Relaxed surfaces of Cs6ZnTl6Ge6 (R-3)

Miller indices refer to the conventional cell with roughly a = 15.9 Å, c = 9.9 Å. A slab's termination, or an adsorbate's site, needn't be the most stable one. Unless it was free, the lattice is the bulk crystal's, which may come from another functional.

A (10-11) slab (12 Cs, 12 Ge, 12 Tl and 2 Zn atoms), relaxed in PBEsol with the first 14 atoms held:
38
Lattice="9.745 0 0 -3.2154 9.1992 0 0 0 30.023" pbc="T T F"
Tl 2.264 2.226 11.902
Cs 0.56 5.556 12.479
Ge 5.049 8.316 12.826
Tl 8.894 2.1 13.265
Cs 4.875 4.831 13.576
Cs 5.061 0.325 13.667
Tl -1.861 8.771 13.826
Tl 2.157 5.376 16.197
Cs 8.382 0.116 16.447
Cs -1.549 4.623 16.356
Tl 4.363 2.847 16.758
Ge 4.992 5.831 17.197
Cs -0.263 8.59 17.544
Tl 1.248 2.721 18.121
Tl 8.618 0.736 8.116
Cs 1.391 4.669 8.324
Cs 1.66 9.187 8.447
Tl -2.124 7.446 8.647
Ge 1.685 1.202 9.173
Cs 6.292 3.987 9.523
Tl 4.486 7.265 10.078
Ge -0.349 2.601 10.345
Zn 0.093 0.123 10.959
Ge 7.357 0.937 11.002
Ge -0.63 8.543 11.004
Ge 7.075 6.873 11.68
Ge 2.966 7.274 18.342
Ge 5.9 4.01 19.021
Ge 0.926 5.603 19.019
Zn 3.419 4.824 19.064
Ge 3.861 2.346 19.678
Tl 5.555 6.882 19.945
Cs 6.965 0.96 20.5
Ge 1.827 3.745 20.85
Tl 2.42 6.701 21.376
Cs -1.364 4.96 21.576
Cs 2.121 0.279 21.699
Tl 4.638 4.211 21.907

A (01-12) slab (18 Cs, 18 Ge, 18 Tl and 3 Zn atoms), relaxed in PBEsol with the first 27 atoms held:
57
Lattice="9.745 0 0 0 15.8933 0 0 0 31.5231" pbc="T T F"
Tl 7.579 15.336 12.824
Tl 2.264 9.299 12.951
Tl 1.354 6.037 13.276
Cs 1.667 1.179 13.371
Cs 5.061 6.768 13.517
Tl 5.373 1.91 13.613
Tl 4.463 14.541 13.938
Tl 8.894 8.504 14.065
Ge 8.207 1.799 14.706
Cs 0.56 11.885 15.127
Ge 7.073 13.399 15.112
Ge 9.118 15.198 15.362
Cs 4.875 10.706 15.709
Zn 6.628 0 15.762
Cs 8.382 5.187 15.814
Ge 4.138 0.696 16.161
Ge 6.184 2.495 16.411
Cs 2.952 4.008 16.396
Ge 5.049 14.094 16.817
Tl 4.363 7.389 17.459
Tl 8.793 1.353 17.585
Tl 7.884 13.983 17.91
Cs 8.196 9.126 18.006
Tl 2.157 9.857 18.247
Cs 1.845 14.714 18.152
Tl 1.248 6.594 18.572
Tl 5.678 0.558 18.699
Tl 1.077 7.334 8.106
Cs 4.87 8.787 8.552
Tl 8.601 9.806 8.906
Tl 7.762 6.438 9.256
Cs 3.974 4.326 10.034
Ge 1.688 9.726 10.054
Ge 0.6 5.403 10.492
Ge 2.577 7.281 10.757
Zn 0.073 7.9 11.013
Cs 1.402 13.08 11.005
Cs 8.087 2.847 11.107
Ge 7.364 8.551 11.502
Ge 9.374 10.356 11.777
Cs 6.2 11.831 11.788
Ge 8.286 6.109 12.206
Ge 4.971 9.784 19.317
Cs 7.057 4.062 19.735
Ge 3.883 5.537 19.746
Ge 5.893 7.342 20.021
Cs 5.17 13.047 20.416
Cs 2.109 2.814 20.518
Zn 3.439 7.994 20.51
Ge 0.935 8.612 20.766
Ge 2.912 10.49 21.031
Ge 1.823 6.168 21.469
Cs 9.283 11.567 21.489
Tl 5.495 9.455 22.267
Tl 4.656 6.088 22.617
Cs 8.387 7.107 22.971
Tl 2.435 8.559 23.417

A (0001) slab (24 Cs, 24 Ge, 24 Tl and 4 Zn atoms), relaxed in PBEsol with the first 38 atoms held:
76
Lattice="15.8933 0 0 7.9467 13.764 0 0 0 31.115" pbc="T T F"
Tl 1.91 0.459 13.082
Tl 14.541 1.425 13.082
Tl 7.389 11.88 13.082
Cs 6.768 0.721 13.277
Cs 11.885 5.501 13.277
Cs 5.187 7.543 13.277
Ge 15.198 6.697 13.455
Ge 18.388 9.813 13.455
Ge 14.094 11.018 13.455
Zn 15.893 9.176 13.917
Ge 17.692 7.334 14.379
Ge 13.399 8.539 14.379
Ge 16.589 11.655 14.379
Cs 17.072 3.867 14.557
Cs 10.706 10.809 14.557
Cs 19.901 12.851 14.557
Tl 9.299 3.163 14.752
Tl 6.037 4.129 14.752
Tl 8.504 6.472 14.752
Tl 15.336 7.292 16.363
Tl 17.803 9.635 16.363
Tl 14.541 10.601 16.363
Cs 3.939 0.913 16.558
Cs 13.134 2.955 16.558
Cs 6.768 9.897 16.558
Ge 7.251 2.109 16.736
Ge 10.441 5.225 16.736
Ge 6.148 6.43 16.736
Zn 7.947 4.588 17.198
Ge 9.746 2.746 17.66
Ge 5.452 3.951 17.66
Ge 8.642 7.067 17.66
Cs 18.653 6.221 17.838
Cs 11.955 8.263 17.838
Cs 17.072 13.043 17.838
Tl 16.451 1.884 18.033
Tl 9.299 12.339 18.033
Tl 21.93 13.305 18.033
Tl 16.461 1.902 8.121
Tl 9.31 12.321 8.121
Tl 21.909 13.305 8.121
Cs 15.032 5.248 9.766
Cs 19.726 10.394 9.766
Cs 12.922 11.886 9.766
Ge 2.497 0.636 10.183
Ge 14.094 1.844 10.183
Ge 7.249 11.283 10.183
Zn 0 0 10.448
Cs 10.755 1.313 11.041
Cs 3.706 3.793 11.041
Cs 9.378 8.658 11.041
Ge 16.55 2.45 11.133
Ge 9.74 11.97 11.133
Ge 21.39 13.108 11.133
Tl 17.292 7.775 11.471
Tl 13.981 8.666 11.471
Tl 16.408 11.088 11.471
Tl 7.432 2.676 19.644
Tl 9.859 5.098 19.644
Tl 6.549 5.989 19.644
Ge 2.45 0.656 19.982
Ge 14.1 1.794 19.982
Ge 7.29 11.314 19.982
Cs 14.462 5.106 20.074
Cs 20.134 9.971 20.074
Cs 13.085 12.451 20.074
Zn 0 0 20.667
Ge 16.591 2.481 20.932
Ge 9.746 11.92 20.932
Ge 21.343 13.128 20.932
Cs 10.918 1.878 21.349
Cs 4.114 3.37 21.349
Cs 8.808 8.516 21.349
Tl 1.931 0.459 22.994
Tl 14.53 1.443 22.994
Tl 7.379 11.862 22.994

A (4-1-32) slab (24 Cs, 24 Ge, 24 Tl and 4 Zn atoms), relaxed in PBEsol with the first 50 atoms held:
76
Lattice="9.745 0 0 3.1167 24.4176 0 0 0 33.3735" pbc="T T F"
Tl 7.48 3.521 12.843
Cs 11.393 14.799 12.823
Ge 8.01 19.354 12.841
Ge 6.974 0.524 12.862
Tl 4.365 2.158 12.965
Ge 3.941 17.531 12.95
Cs 7.992 7.009 14.223
Ge 9.02 1.505 14.39
Tl 8.596 16.877 14.376
Cs 1.568 4.236 14.518
Tl 5.481 15.514 14.497
Ge 5.987 18.512 14.479
Ge 8.067 24.1 14.5
Cs 3.676 8.218 14.739
Tl 10.902 23.198 15.127
Zn 6.53 1.654 15.179
Tl 5.274 4.529 15.23
Cs 2.755 19.508 15.618
Cs 4.863 23.49 15.839
Ge 8.108 3.627 15.857
Ge 10.189 9.214 15.878
Tl 10.695 12.212 15.86
Ge 4.04 1.804 15.967
Tl 7.58 10.849 15.981
Cs 8.184 20.717 16.134
Cs 11.207 15.699 17.239
Tl 8.695 1.15 17.392
Ge 2.49 10.195 17.407
Ge 6.085 2.785 17.495
Ge 8.166 8.373 17.516
Cs 4.783 12.927 17.534
Tl 8.696 24.205 17.514
Cs 6.892 16.909 17.756
Tl 1.256 7.471 18.143
Zn 9.745 10.345 18.195
Tl 8.489 13.219 18.247
Cs 2.853 3.781 18.634
Cs 4.962 7.763 18.856
Ge 1.579 12.317 18.874
Ge 3.66 17.905 18.895
Tl 4.166 20.903 18.876
Ge 7.255 10.494 18.983
Tl 10.795 19.539 18.998
Cs 8.283 4.99 19.151
Tl 2.165 9.841 20.409
Ge 5.705 18.886 20.423
Tl 8.795 8.478 20.53
Ge 9.301 11.476 20.512
Ge 11.382 17.063 20.533
Cs 7.999 21.617 20.551
Cs 10.223 16.973 8.348
Cs 5.89 13.055 9.419
Ge 6.913 16.298 9.815
Tl 4.306 17.945 9.834
Tl 7.383 19.292 9.789
Cs 7.908 22.737 11.31
Ge 8.913 17.252 11.42
Ge 4.833 15.484 11.457
Cs 11.234 19.947 11.673
Cs 3.729 24.386 11.749
Zn 6.418 17.425 12.125
Tl 7.678 14.531 12.211
Tl 5.19 20.28 12.213
Tl 4.456 16.137 21.16
Zn 3.229 18.992 21.248
Tl 11.713 21.886 21.162
Cs 5.918 12.031 21.625
Cs 8.158 16.47 21.701
Ge 4.814 20.933 21.917
Ge 10.478 19.165 21.954
Cs 11.483 13.68 22.063
Tl 5.341 18.472 23.54
Tl 2.263 17.125 23.585
Ge 2.733 20.118 23.559
Cs 3.756 23.362 23.955
Cs 9.168 19.444 25.025
